Relaxed point defects in GaAl2P3 (Cc)

Each is one defect in a periodic cell, named by the atoms that it adds and removes. Nearby atoms may have rearranged, and its site needn't be the most stable one. Unless it was free, the lattice is the bulk crystal's, which may come from another functional.

Pd in place of one Al atom (Al15Ga8P24Pd, charge -3), relaxed in r2SCAN:
48
Lattice="-5.586 -5.8029 6.3171 -5.586 5.8029 6.3171 -7.8172 -5.8029 -6.3187" pbc="T T T"
Ga -8.869 -6.793 -3.14
P -10.024 -4.826 -2.395
P -6.694 -2.892 -2.377
Al -6.715 -2.852 -0.068
Ga -13.317 -10.629 -0.031
Al -13.369 -6.766 0.001
Ga -10.05 -4.823 -0.013
Al -13.374 -2.876 0.002
Al -3.336 -0.964 -0.012
Al -10.074 -0.889 -0.006
P -11.149 -6.769 0.797
P -7.808 -4.818 0.764
P -11.15 -2.874 0.792
P -4.471 -2.896 0.769
P -7.831 -0.942 0.816
P -1.104 -0.942 0.776
Al -7.848 -4.817 3.126
Al -4.463 -2.903 3.132
Al -14.451 -8.68 3.164
Ga -11.217 -6.8 3.202
Al -14.497 -4.817 3.176
Al -11.206 -2.829 3.186
Ga -7.824 -0.876 3.205
Pd -11.188 0.985 3.187
Al -4.433 0.987 3.161
Al -7.835 2.848 3.2
P -15.636 -6.762 3.92
P -8.935 -6.762 3.939
P -12.268 -4.803 3.947
P -5.617 -4.826 3.895
P -15.659 -2.897 3.935
P -8.941 -2.874 3.941
P -5.539 -0.956 3.945
P -12.275 -0.945 3.939
P -5.566 2.921 3.944
P -8.97 0.98 3.961
Al -12.31 -0.985 6.248
Ga -12.298 -4.819 6.318
Al -15.664 -2.954 6.322
Al -8.92 -2.876 6.307
Ga -8.891 0.974 6.268
P -16.755 -4.825 7.139
P -10.039 -4.82 7.106
P -13.421 -2.897 7.14
P -6.685 -2.901 7.093
P -10.064 -0.948 7.081
P -6.652 0.981 7.13
Ga -10.043 -0.944 9.448

Pd in place of one Al atom (Al15Ga8P24Pd, charge -2, atomic moments summing to 0.6 μB), relaxed in r2SCAN:
48
Lattice="-5.586 -5.8029 6.3171 -5.586 5.8029 6.3171 -7.8172 -5.8029 -6.3187" pbc="T T T"
Ga -8.909 -6.809 -3.127
P -10.032 -4.836 -2.384
P -6.714 -2.875 -2.398
Al -6.709 -2.878 -0.07
Ga -13.338 -10.643 0.034
Al -13.38 -6.777 -0.003
Ga -10.047 -4.835 -0.008
Al -13.382 -2.889 -0.003
Al -3.342 -0.972 -0.014
Al -10.061 -0.928 0.015
P -11.157 -6.769 0.8
P -7.801 -4.83 0.772
P -11.156 -2.897 0.794
P -4.471 -2.912 0.766
P -7.814 -0.962 0.791
P -1.117 -0.966 0.795
Al -7.833 -4.829 3.146
Al -4.467 -2.923 3.139
Al -14.489 -8.678 3.179
Ga -11.204 -6.79 3.193
Al -14.511 -4.828 3.154
Al -11.197 -2.862 3.177
Ga -7.793 -0.925 3.173
Pd -11.182 0.977 3.229
Al -4.44 0.975 3.155
Al -7.803 2.873 3.169
P -15.65 -6.752 3.942
P -8.931 -6.773 3.937
P -12.28 -4.818 3.933
P -5.601 -4.839 3.946
P -8.936 -2.884 3.935
P -12.299 -0.983 3.915
P -5.537 -0.971 3.943
P -8.917 0.969 3.881
P -5.557 2.915 3.942
P -15.669 -2.926 3.954
Al -12.303 -0.981 6.244
Ga -8.927 0.968 6.229
Ga -12.294 -4.829 6.303
Al -15.651 -2.937 6.342
Al -8.924 -2.888 6.302
P -10.042 -4.83 7.099
P -13.405 -2.898 7.114
P -6.697 -2.903 7.111
P -10.062 -0.953 7.074
P -6.689 0.97 7.093
P -16.728 -4.837 7.186
Ga -10.047 -0.946 9.452

Pd in place of one Al atom (Al15Ga8P24Pd, atomic moments summing to 0.6 μB), relaxed in r2SCAN:
48
Lattice="-5.586 -5.8029 6.3171 -5.586 5.8029 6.3171 -7.8172 -5.8029 -6.3187" pbc="T T T"
Ga -8.91 -6.875 -3.174
Pd -9.078 -2.899 -3.058
P -9.951 -4.956 -2.45
P -6.805 -2.909 -2.345
Al -10.066 -8.707 0.011
Al -13.441 -6.778 0.05
Ga -10.019 -4.86 -0.048
Al -6.724 -2.896 0.025
Al -10.029 -0.952 -0.046
Al -3.356 -0.987 0
Ga -13.447 -10.633 0.051
P -11.131 -2.909 0.737
P -11.19 -6.774 0.788
P -7.81 -4.855 0.794
P -4.49 -2.905 0.803
P -1.119 -1.003 0.777
P -7.819 -0.942 0.791
Al -14.497 -4.738 3.132
Al -11.125 -2.91 3.12
Al -4.416 0.96 3.141
Ga -11.22 -6.792 3.172
Al -7.832 -4.855 3.166
Al -4.497 -2.906 3.177
Ga -7.821 -0.937 3.166
Al -11.226 0.971 3.164
P -15.55 -6.642 3.881
P -12.271 -4.813 3.928
P -8.912 -2.894 3.945
P -12.268 -1.007 3.937
P -8.96 0.99 3.944
P -5.54 2.907 3.918
P -8.953 -6.794 3.951
P -5.598 -4.847 3.975
P -15.672 -2.908 3.965
P -5.582 -0.955 3.979
Ga -12.285 -4.825 6.301
Al -8.957 -2.896 6.322
Al -12.287 -0.982 6.306
Ga -8.938 0.984 6.313
Al -5.55 2.905 6.276
P -16.776 -4.837 7.107
P -10.054 -4.848 7.092
P -13.413 -2.906 7.105
P -10.058 -0.947 7.094
P -6.7 1.004 7.089
P -6.766 -2.909 7.196
Al -13.383 -2.903 9.47
Ga -9.999 -0.946 9.464

Pd in place of one Al atom (Al15Ga8P24Pd, charge +2, atomic moments summing to 0.6 μB), relaxed in r2SCAN:
48
Lattice="-5.586 -5.8029 6.3171 -5.586 5.8029 6.3171 -7.8172 -5.8029 -6.3187" pbc="T T T"
Ga -8.934 -6.742 -3.172
Al -8.931 -2.928 -3.176
P -10.045 -4.839 -2.368
P -6.632 -2.888 -2.415
Al -10.056 -8.652 0.026
Ga -10.048 -4.834 0
Al -6.675 -2.918 0.008
Al -10.061 -1.011 0.026
Al -3.36 -0.958 -0.004
P -11.186 -6.739 0.786
P -7.808 -4.831 0.781
P -11.187 -2.927 0.786
P -4.458 -2.896 0.79
P -7.818 -0.963 0.759
P -1.124 -0.971 0.784
Ga -11.15 -6.718 3.148
Al -11.156 -2.948 3.144
Ga -7.842 -1.004 3.139
Pd -11.156 0.973 3.138
Al -4.48 0.971 3.143
Al -14.54 -4.831 3.164
Al -7.799 -4.827 3.163
Al -4.476 -2.881 3.168
P -8.928 -6.747 3.944
P -12.306 -4.839 3.946
P -5.548 -4.841 3.943
P -8.937 -2.914 3.947
P -12.222 -0.967 3.901
P -8.967 0.962 3.944
P -15.629 -6.776 3.96
P -15.633 -2.887 3.961
P -5.6 -0.945 3.95
P -5.607 2.882 3.953
Ga -12.287 -4.835 6.309
Ga -5.63 -4.84 6.328
Al -8.94 -2.908 6.315
Al -5.602 -0.963 6.316
Al -12.268 -0.941 6.322
Al -5.598 2.899 6.318
Ga -8.961 0.961 6.368
P -16.777 -4.832 7.119
P -10.056 -4.834 7.099
P -13.402 -2.899 7.073
P -6.707 -2.899 7.099
P -10.049 -0.977 7.109
P -6.718 0.968 7.099
Al -13.43 -2.861 9.447
Ga -10.063 -0.993 9.491

Ag in place of one Ga atom (AgAl16Ga7P24, charge -2), loosely relaxed in r2SCAN:
48
Lattice="-5.586 -5.8029 6.3171 -5.586 5.8029 6.3171 -7.8172 -5.8029 -6.3187" pbc="T T T"
Ga -8.964 -6.812 -3.186
P -10.06 -4.844 -2.391
P -6.716 -2.908 -2.378
Ga -10.087 -4.844 -0.026
Al -6.699 -2.916 -0.016
Al -3.327 -0.992 0.004
Al -10.051 -0.933 0.035
P -11.182 -6.783 0.781
P -7.853 -4.839 0.751
P -11.178 -2.901 0.785
P -4.478 -2.911 0.759
P -7.797 -0.983 0.787
P -1.163 -1.021 0.816
Al -14.55 -8.68 3.132
Al -7.785 -4.837 3.118
Al -4.485 -2.946 3.134
Al -11.143 0.967 3.142
Ga -11.167 -6.78 3.153
Al -14.536 -4.838 3.168
Al -11.168 -2.903 3.15
Ga -7.803 -0.975 3.165
Al -4.477 0.968 3.152
Al -7.805 2.9 3.161
P -8.928 -6.764 3.937
P -12.29 -4.841 3.946
P -5.595 -4.843 3.857
P -8.936 -2.916 3.938
P -12.293 -0.967 3.934
P -15.654 -6.763 3.98
P -15.664 -2.92 3.983
P -5.57 -0.981 3.954
P -8.915 0.963 3.966
P -5.581 2.909 3.957
Ga -12.271 -4.844 6.323
Ag -5.594 -4.829 6.317
Al -8.912 -2.882 6.32
Al -12.291 -0.958 6.294
Al -5.624 -0.998 6.342
Ga -8.908 0.959 6.334
Al -5.619 2.932 6.345
Al -15.629 -2.942 6.355
P -10.04 -4.838 7.096
P -13.377 -2.895 7.106
P -6.755 -2.838 7.141
P -10.07 -0.967 7.068
P -6.679 0.967 7.121
P -16.675 -4.837 7.158
Ga -10.068 -0.935 9.447

Ag in place of one Ga atom (AgAl16Ga7P24, atomic moments summing to 1.1 μB), relaxed in r2SCAN:
48
Lattice="-5.586 -5.8029 6.3171 -5.586 5.8029 6.3171 -7.8172 -5.8029 -6.3187" pbc="T T T"
Ga -8.934 -6.787 -3.173
P -10.041 -4.842 -2.396
P -6.707 -2.89 -2.371
Al -10.062 -8.693 0.007
Ga -10.046 -4.84 -0.02
Al -6.708 -2.893 -0.003
Al -10.063 -0.989 0.005
Al -3.332 -0.982 -0.007
P -11.174 -6.754 0.781
P -7.815 -4.838 0.772
P -11.17 -2.926 0.787
P -4.476 -2.905 0.785
P -1.114 -1.079 0.788
P -7.816 -0.96 0.794
Al -14.52 -8.696 3.138
Al -7.84 -4.835 3.147
Al -4.461 0.969 3.139
Ga -11.169 -6.765 3.152
Al -14.532 -4.837 3.163
Al -11.169 -2.914 3.153
Al -4.475 -2.895 3.161
Ga -7.816 -0.966 3.164
Al -11.185 0.967 3.183
Al -7.82 2.891 3.161
P -8.936 -6.777 3.94
P -12.291 -4.842 3.944
P -5.597 -4.846 3.864
P -8.941 -2.897 3.944
P -12.288 -0.981 3.945
P -5.581 -0.953 3.944
P -5.59 2.885 3.946
P -15.647 -6.771 3.954
P -15.652 -2.908 3.957
P -8.942 0.96 3.951
Ga -12.274 -4.843 6.314
Ag -5.63 -4.841 6.344
Al -8.914 -2.888 6.313
Al -12.303 -0.982 6.314
Al -5.595 -0.93 6.316
Ga -8.944 0.961 6.331
Al -5.588 2.857 6.318
P -16.686 -4.843 7.143
P -10.028 -4.837 7.091
P -13.403 -2.92 7.112
P -6.703 -2.796 7.104
P -10.069 -0.97 7.098
P -6.714 0.965 7.117
Ga -10.062 -0.982 9.481

Ag in place of one Ga atom (AgAl16Ga7P24, charge +2), relaxed in r2SCAN:
48
Lattice="-5.586 -5.8029 6.3171 -5.586 5.8029 6.3171 -7.8172 -5.8029 -6.3187" pbc="T T T"
Ga -8.915 -6.784 -3.165
P -10.027 -4.85 -2.417
P -6.701 -2.88 -2.369
Al -10.082 -8.683 0.003
Ga -10.027 -4.849 -0.028
Al -13.38 -3.002 -0.024
Al -6.719 -2.876 0.006
Al -10.088 -1.007 -0.001
Al -3.337 -0.98 -0.024
P -11.16 -6.744 0.779
P -7.792 -4.839 0.764
P -11.156 -2.949 0.779
P -4.47 -2.906 0.798
P -7.827 -0.945 0.798
Al -14.505 -8.707 3.142
Al -7.887 -4.839 3.144
Al -4.457 0.964 3.125
Ga -11.179 -6.761 3.152
Al -14.533 -4.839 3.166
Al -11.177 -2.926 3.15
Al -4.49 -2.884 3.188
Ga -7.832 -0.962 3.165
Al -11.2 0.966 3.223
Al -7.835 2.879 3.163
P -15.65 -6.772 3.939
P -8.944 -6.79 3.928
P -5.635 -4.853 3.891
P -12.29 -4.847 3.941
P -15.651 -2.91 3.944
P -8.945 -2.888 3.932
P -12.281 -0.995 3.949
P -5.588 -0.941 3.929
P -5.592 2.868 3.928
P -8.946 0.952 3.957
Ga -12.282 -4.846 6.31
Al -8.913 -2.902 6.296
Al -12.313 -1.004 6.329
Al -5.571 -0.884 6.296
Ga -8.967 0.954 6.341
Ag -5.653 -4.852 6.361
P -10.016 -4.842 7.078
P -13.412 -2.941 7.115
P -6.648 -2.779 7.06
P -10.06 -0.981 7.113
P -6.729 0.96 7.116
P -6.648 4.69 7.063
P -16.719 -4.847 7.16
Ga -10.079 -0.997 9.509

Ag in place of one Ga atom (AgAl16Ga7P24, charge -1, atomic moments summing to 0.6 μB), loosely relaxed in r2SCAN:
48
Lattice="-5.586 -5.8029 6.3171 -5.586 5.8029 6.3171 -7.8172 -5.8029 -6.3187" pbc="T T T"
Ga -8.957 -6.794 -3.195
P -10.056 -4.851 -2.379
P -6.721 -2.921 -2.386
Ag -13.409 -10.651 0.023
Ga -10.08 -4.852 -0.003
Al -6.708 -2.93 -0.015
Al -10.035 -0.975 0.011
Al -3.362 -1.011 0.018
P -11.183 -6.79 0.783
P -7.841 -4.849 0.786
P -11.181 -2.911 0.786
P -4.496 -2.944 0.781
P -7.796 -0.994 0.783
P -1.177 -1.044 0.784
Al -14.545 -8.706 3.12
Al -11.175 0.96 3.114
Ga -11.177 -6.787 3.154
Al -14.536 -4.844 3.151
Al -7.825 -4.848 3.172
Al -11.177 -2.915 3.151
Al -4.465 -2.92 3.16
Ga -7.81 -0.985 3.158
Al -4.477 0.96 3.156
Al -7.814 2.888 3.154
P -12.296 -4.852 3.944
P -5.578 -4.854 3.872
P -12.296 -0.97 3.926
P -8.941 0.95 3.936
P -15.638 -6.78 3.957
P -8.944 -6.79 3.953
P -15.643 -2.913 3.964
P -8.95 -2.909 3.953
P -5.58 -0.979 3.956
P -5.59 2.893 3.955
Ga -12.279 -4.853 6.32
Al -15.612 -2.918 6.333
Al -8.941 -2.887 6.335
Al -12.298 -0.963 6.297
Al -5.621 -0.994 6.337
Ga -8.925 0.949 6.319
Al -5.616 2.905 6.337
P -16.653 -4.846 7.088
P -10.049 -4.849 7.103
P -13.375 -2.902 7.102
P -6.763 -2.847 7.109
P -10.083 -0.959 7.086
P -6.697 0.956 7.105
Ga -10.052 -0.973 9.469

Ag in place of one Ga atom (AgAl16Ga7P24, charge +1, atomic moments summing to 0.5 μB), relaxed in r2SCAN:
48
Lattice="-5.586 -5.8029 6.3171 -5.586 5.8029 6.3171 -7.8172 -5.8029 -6.3187" pbc="T T T"
Ga -8.932 -6.773 -3.167
P -10.037 -4.842 -2.389
P -6.706 -2.89 -2.377
Al -10.055 -8.678 0.001
Ga -10.048 -4.844 -0.001
Al -13.401 -2.951 -0.002
Al -6.713 -2.892 0.001
Al -10.059 -1.003 -0.004
Al -3.345 -0.986 0.006
P -11.172 -6.754 0.786
P -7.806 -4.838 0.784
P -11.166 -2.928 0.788
P -4.481 -2.918 0.789
P -1.106 -1.073 0.769
P -7.811 -0.956 0.791
Al -14.518 -8.705 3.139
Al -4.466 0.968 3.145
Ga -11.172 -6.763 3.158
Al -14.531 -4.835 3.153
Al -7.857 -4.835 3.177
Al -11.171 -2.916 3.158
Al -4.471 -2.886 3.175
Ga -7.821 -0.966 3.161
Al -11.199 0.97 3.173
Al -7.825 2.892 3.159
P -15.637 -6.772 3.94
P -8.939 -6.783 3.948
P -12.29 -4.843 3.942
P -5.59 -4.849 3.875
P -15.641 -2.901 3.945
P -12.286 -0.977 3.939
P -5.584 -0.952 3.942
P -8.947 0.957 3.936
P -5.591 2.885 3.943
P -8.942 -2.888 3.952
Ga -12.277 -4.842 6.312
Ag -5.622 -4.843 6.342
Al -8.925 -2.888 6.326
Al -12.309 -0.982 6.32
Al -5.595 -0.926 6.315
Ga -8.952 0.959 6.326
P -16.678 -4.843 7.107
P -10.027 -4.838 7.096
P -13.398 -2.923 7.109
P -6.695 -2.807 7.085
P -10.072 -0.962 7.102
P -6.717 0.965 7.106
Ga -10.059 -0.99 9.496

Ge in place of one P atom (Al16Ga8GeP23, charge +1, atomic moments summing to 1.1 μB), relaxed in r2SCAN:
48
Lattice="-5.586 -5.8029 6.3171 -5.586 5.8029 6.3171 -7.8172 -5.8029 -6.3187" pbc="T T T"
Ga -8.931 -6.761 -3.145
P -10.05 -4.828 -2.379
P -6.7 -2.914 -2.368
Ga -10.064 -4.738 0.008
Al -6.694 -2.896 0.01
Al -10.051 -0.969 -0.017
Al -3.352 -0.969 0.022
Ge -11.129 -6.764 0.779
P -7.814 -4.825 0.793
P -11.181 -2.853 0.792
P -4.458 -2.914 0.78
P -7.816 -0.961 0.772
P -1.125 -0.964 0.796
Al -14.515 -4.842 3.146
Ga -7.828 -0.963 3.142
Al -14.518 -8.697 3.154
Al -7.813 -4.815 3.158
Al -11.161 -2.885 3.156
Al -4.462 -2.923 3.151
Al -11.165 0.957 3.158
Al -4.463 0.992 3.157
Al -7.809 2.888 3.162
Ga -11.141 -6.769 3.298
P -15.631 -6.766 3.936
P -12.281 -4.819 3.944
P -5.583 -4.842 3.944
P -15.636 -2.902 3.929
P -8.933 -2.889 3.942
P -5.571 -0.967 3.895
P -8.931 0.961 3.938
P -5.581 2.915 3.947
P -8.895 -6.767 3.958
P -12.286 -0.964 3.957
Al -5.705 -0.98 6.239
Ga -5.59 -4.853 6.308
Ga -12.278 -4.837 6.333
Al -15.629 -3.033 6.297
Al -8.946 -2.887 6.306
Al -12.303 -0.961 6.316
Ga -8.945 0.958 6.304
Al -5.584 2.921 6.31
P -16.771 -4.888 7.112
P -10.04 -4.824 7.099
P -13.403 -2.903 7.11
P -6.707 -2.923 7.102
P -10.056 -0.96 7.105
P -6.694 0.976 7.094
Ga -10.051 -0.961 9.474

Ge in place of one P atom (Al16Ga8GeP23, charge +3), relaxed in r2SCAN:
48
Lattice="-5.586 -5.8029 6.3171 -5.586 5.8029 6.3171 -7.8172 -5.8029 -6.3187" pbc="T T T"
Ga -8.943 -6.765 -3.123
P -10.064 -4.84 -2.363
P -6.7 -2.917 -2.391
Ga -10.095 -4.689 0.031
Al -6.707 -2.899 0.016
Al -10.059 -0.973 -0.009
Al -3.371 -0.973 0.054
Ge -11.124 -6.776 0.745
P -7.835 -4.839 0.805
P -4.463 -2.93 0.78
P -11.203 -2.837 0.808
P -7.814 -0.962 0.767
P -1.136 -0.962 0.812
Ga -7.846 -0.963 3.14
Al -14.538 -8.684 3.172
Al -14.534 -4.851 3.159
Al -7.821 -4.803 3.174
Al -11.161 -2.869 3.173
Al -4.478 -2.938 3.16
Al -11.166 0.941 3.172
Al -4.479 1.008 3.163
Al -7.816 2.875 3.175
Ga -11.134 -6.764 3.399
P -15.649 -6.764 3.947
P -12.283 -4.812 3.927
P -15.652 -2.893 3.945
P -8.931 -2.881 3.944
P -5.568 -0.964 3.874
P -8.928 0.954 3.943
P -8.892 -6.766 3.96
P -5.591 -4.848 3.954
P -12.295 -0.964 3.967
P -5.589 2.923 3.951
Al -5.788 -0.97 6.199
Ga -5.614 -4.862 6.313
Ga -12.282 -4.842 6.346
Al -15.64 -3.101 6.315
Al -8.959 -2.871 6.303
Al -12.322 -0.964 6.321
Ga -8.969 0.946 6.302
Al -5.606 2.932 6.31
P -16.797 -4.915 7.127
P -10.038 -4.812 7.095
P -13.412 -2.899 7.121
P -6.697 -2.926 7.116
P -10.06 -0.957 7.116
P -6.696 0.985 7.102
Ga -10.072 -0.959 9.487

Ge in place of one P atom (Al16Ga8GeP23, charge +2, atomic moments summing to 0.5 μB), relaxed in r2SCAN:
48
Lattice="-5.586 -5.8029 6.3171 -5.586 5.8029 6.3171 -7.8172 -5.8029 -6.3187" pbc="T T T"
Ga -8.935 -6.76 -3.151
P -10.047 -4.834 -2.384
P -6.701 -2.916 -2.376
Ga -10.061 -4.729 0.008
Al -6.692 -2.892 0.014
Al -10.05 -0.971 -0.008
Al -3.364 -0.97 0.018
Ge -11.102 -6.765 0.755
P -7.806 -4.824 0.785
P -11.177 -2.855 0.792
P -4.453 -2.917 0.777
P -7.803 -0.959 0.78
P -1.125 -0.962 0.779
Al -14.527 -8.697 3.162
Al -14.523 -4.84 3.153
Al -7.817 -4.809 3.155
Al -11.16 -2.883 3.156
Al -4.463 -2.929 3.155
Ga -7.824 -0.961 3.161
Al -11.163 0.955 3.156
Al -4.466 0.998 3.164
Al -7.811 2.882 3.158
Ga -11.169 -6.768 3.332
P -15.628 -6.766 3.94
P -8.905 -6.766 3.928
P -12.281 -4.817 3.941
P -5.583 -4.847 3.941
P -15.634 -2.896 3.922
P -8.927 -2.885 3.943
P -12.284 -0.963 3.947
P -5.548 -0.967 3.908
P -8.925 0.96 3.94
P -5.582 2.92 3.944
Ga -5.59 -4.856 6.305
Ga -12.276 -4.838 6.343
Al -15.623 -3.045 6.292
Al -8.952 -2.885 6.307
Al -12.306 -0.96 6.309
Al -5.745 -0.981 6.257
Ga -8.954 0.954 6.307
Al -5.584 2.921 6.307
P -16.768 -4.89 7.109
P -10.035 -4.825 7.098
P -13.394 -2.903 7.104
P -6.705 -2.933 7.106
P -10.053 -0.959 7.106
P -6.693 0.982 7.098
Ga -10.054 -0.961 9.478

Ge in place of one P atom (Al32Ga16GeP47, charge -1), relaxed in r2SCAN:
96
Lattice="4.4704 0 -12.635 -13.4033 0 -0.0016 -4.4664 11.6058 -6.3183" pbc="T T T"
P -7.795 10.613 -18.174
P -1.141 10.631 -18.173
Al -7.826 6.768 -15.789
Al -1.115 6.77 -15.798
Al -11.172 8.712 -15.806
Al -4.464 8.707 -15.797
Ga -1.107 10.639 -15.808
Ga -7.826 10.651 -15.806
P -8.934 4.829 -14.999
P -2.233 4.841 -15.004
P -5.589 6.783 -15.003
P 1.123 6.767 -15.013
P -8.937 8.709 -15.008
P -2.231 8.703 -15.004
P -12.294 10.623 -14.971
P -5.586 10.64 -15.009
Ga -8.919 0.964 -12.627
Ga -2.246 0.965 -12.629
Al -5.569 2.933 -12.646
Al 1.111 2.911 -12.626
Al -8.933 4.827 -12.626
Al -2.23 4.852 -12.632
Ga -12.274 6.767 -12.647
Ga -5.596 6.795 -12.632
Al -8.933 8.715 -12.639
Al -2.232 8.705 -12.636
Al -12.301 10.63 -12.622
Al -5.58 10.655 -12.64
P -10.076 2.908 -11.854
P -3.327 2.926 -11.852
P -0.002 4.849 -11.851
P -6.693 4.871 -11.854
Ge -6.676 0.968 -11.84
P -0.006 0.969 -11.845
P -10.043 6.777 -11.85
P -3.359 6.78 -11.842
P -13.402 8.686 -11.847
P -6.701 8.735 -11.846
P -10.059 10.642 -11.846
P -3.347 10.639 -11.846
Al 0.004 0.965 -9.478
Al -10.041 2.903 -9.49
Al -3.357 2.893 -9.485
Ga -6.707 4.831 -9.486
Ga 0.001 4.835 -9.481
Al -10.052 6.766 -9.481
Al -3.359 6.769 -9.472
Al -13.402 8.688 -9.487
Al -6.698 8.714 -9.478
Ga -10.055 10.642 -9.477
Ga -3.347 10.653 -9.47
Al -6.718 0.965 -9.447
P -4.472 0.969 -8.67
P 2.241 0.969 -8.693
P -7.825 2.915 -8.657
P -1.118 2.897 -8.692
P -11.169 4.834 -8.686
P -4.471 4.83 -8.686
P -7.814 6.778 -8.697
P -1.121 6.76 -8.685
P -11.167 8.698 -8.689
P -4.466 8.708 -8.684
P -14.507 10.61 -8.709
P -7.824 10.639 -8.677
Ga -11.167 0.965 -6.325
Ga -4.459 0.965 -6.32
Al -7.828 2.913 -6.307
Al -1.11 2.886 -6.322
Al -11.172 4.836 -6.318
Al -4.47 4.827 -6.318
Ga -14.532 6.738 -6.315
Ga -7.807 6.77 -6.329
Al -11.162 8.689 -6.317
Al -4.462 8.715 -6.311
Al -14.51 10.608 -6.33
Al -7.832 10.63 -6.306
P -8.938 0.97 -5.518
P -2.236 0.968 -5.52
P -12.282 2.901 -5.526
P -5.59 2.897 -5.524
P -2.235 4.803 -5.529
P -8.936 4.852 -5.533
P -12.295 6.762 -5.524
P -5.576 6.766 -5.533
P -15.628 8.666 -5.538
P -8.938 8.688 -5.53
Al -2.236 0.964 -3.161
Al -12.283 2.889 -3.15
Al -5.587 2.902 -3.156
Ga -2.233 4.829 -3.16
Ga -8.939 4.855 -3.173
Al -8.954 0.967 -3.146
P -6.71 0.969 -2.368
P -0.024 0.968 -2.376
P -10.04 2.931 -2.388
P -3.355 2.898 -2.362

Ge in place of one P atom (Al32Ga16GeP47, atomic moments summing to 0.5 μB), relaxed in r2SCAN:
96
Lattice="4.4704 0 -12.635 -13.4033 0 -0.0016 -4.4664 11.6058 -6.3183" pbc="T T T"
P -7.777 10.615 -18.174
P -1.14 10.633 -18.176
Al -7.825 6.77 -15.797
Al -1.114 6.774 -15.8
Al -11.162 8.719 -15.813
Al -4.468 8.703 -15.793
Ga -7.819 10.643 -15.806
Ga -1.109 10.65 -15.811
P -8.93 4.832 -15.004
P -2.23 4.836 -15
P -5.591 6.767 -14.996
P 1.124 6.774 -15.022
P -8.935 8.708 -15.012
P -2.231 8.707 -15.016
P -12.286 10.641 -15.007
P -5.584 10.64 -15.007
Ga -8.964 0.982 -12.658
Al -5.515 2.969 -12.653
Ga -12.272 6.768 -12.658
Ga -2.219 0.952 -12.639
Al 1.103 2.913 -12.64
Al -8.945 4.826 -12.637
Al -2.228 4.85 -12.634
Ga -5.584 6.778 -12.633
Al -8.937 8.709 -12.643
Al -2.229 8.708 -12.649
Al -12.285 10.638 -12.64
Al -5.584 10.634 -12.64
P -10.088 2.915 -11.852
P -0.002 4.848 -11.851
P -10.044 6.771 -11.851
P -13.398 8.691 -11.871
P -10.052 10.641 -11.851
P -3.348 10.638 -11.857
Ge -6.73 0.903 -11.828
P 0.007 0.969 -11.848
P -3.319 2.898 -11.83
P -6.708 4.833 -11.834
P -3.353 6.775 -11.846
P -6.708 8.706 -11.841
Al 0.001 0.965 -9.481
Al -10.051 2.901 -9.486
Al -3.341 2.9 -9.458
Ga -6.7 4.845 -9.462
Ga 0.01 4.834 -9.481
Al -10.052 6.77 -9.482
Al -3.35 6.773 -9.476
Al -13.393 8.681 -9.509
Al -6.704 8.709 -9.472
Ga -10.05 10.636 -9.484
Ga -3.355 10.644 -9.485
Al -6.692 1.022 -9.406
P -4.452 0.969 -8.664
P 2.235 0.967 -8.693
P -1.105 2.902 -8.686
P -11.163 4.837 -8.686
P -4.462 4.839 -8.685
P -7.82 6.775 -8.685
P -1.114 6.761 -8.694
P -11.169 8.701 -8.694
P -4.469 8.706 -8.692
P -14.506 10.612 -8.745
P -7.823 10.641 -8.688
P -7.834 2.936 -8.646
Al -14.451 10.601 -6.39
Ga -11.16 0.963 -6.326
Ga -4.453 0.965 -6.311
Al -7.821 2.917 -6.294
Al -1.106 2.897 -6.319
Al -11.172 4.829 -6.317
Al -4.465 4.832 -6.316
Ga -14.518 6.759 -6.327
Ga -7.807 6.768 -6.316
Al -11.152 8.684 -6.325
Al -4.463 8.717 -6.324
Al -7.835 10.63 -6.32
P -8.928 0.968 -5.532
P -2.228 0.965 -5.529
P -12.28 2.893 -5.526
P -5.581 2.901 -5.522
P -8.94 4.844 -5.516
P -2.229 4.827 -5.532
P -12.287 6.762 -5.53
P -5.574 6.77 -5.532
P -15.628 8.701 -5.546
P -8.931 8.689 -5.524
Al -8.931 0.958 -3.167
Al -2.244 0.967 -3.17
Al -12.295 2.89 -3.156
Al -5.584 2.898 -3.158
Ga -8.932 4.849 -3.155
Ga -2.229 4.837 -3.164
P -6.702 0.963 -2.371
P -0.025 0.962 -2.39
P -10.054 2.893 -2.374
P -3.353 2.905 -2.375

Fe in place of one Al atom (Al15FeGa8P24, charge -1, atomic moments summing to 3.5 μB), loosely relaxed in r2SCAN:
48
Lattice="-5.586 -5.8029 6.3171 -5.586 5.8029 6.3171 -7.8172 -5.8029 -6.3187" pbc="T T T"
Ga -8.953 -6.74 -3.147
P -10.048 -4.794 -2.379
P -6.731 -2.9 -2.389
Al -10.064 -8.702 -0.003
Ga -10.063 -4.845 -0.025
Al -13.406 -2.899 0.005
Al -6.706 -2.9 -0.034
Al -10.067 -0.97 -0.026
Al -3.349 -0.968 -0.002
P -11.177 -6.77 0.793
P -7.821 -4.833 0.782
P -11.175 -2.907 0.796
P -4.475 -2.903 0.784
P -7.829 -0.969 0.778
P -1.12 -0.961 0.789
Fe -14.514 -8.709 3.14
Al -7.818 -4.827 3.148
Ga -7.816 -0.968 3.149
Ga -11.17 -6.795 3.175
Al -14.543 -4.867 3.171
Al -11.179 -2.906 3.161
Al -4.465 -2.904 3.158
Al -11.179 0.99 3.166
Al -4.453 0.97 3.169
Al -7.816 2.897 3.158
P -15.63 -6.817 3.94
P -8.922 -6.766 3.945
P -12.295 -4.843 3.942
P -5.591 -4.833 3.936
P -15.638 -2.901 3.946
P -12.288 -0.964 3.946
P -5.584 -0.968 3.944
P -8.936 0.962 3.944
P -8.943 -2.899 3.95
P -5.594 2.902 3.952
Ga -12.286 -4.841 6.313
Ga -5.591 -4.816 6.312
Al -8.913 -2.898 6.327
Al -12.289 -0.967 6.313
Al -5.596 -0.994 6.318
Ga -8.933 0.962 6.32
P -16.754 -4.838 7.108
P -10.051 -4.833 7.108
P -13.411 -2.904 7.104
P -6.7 -2.909 7.128
P -10.059 -0.969 7.107
P -6.699 0.96 7.111
Ga -10.036 -0.962 9.493
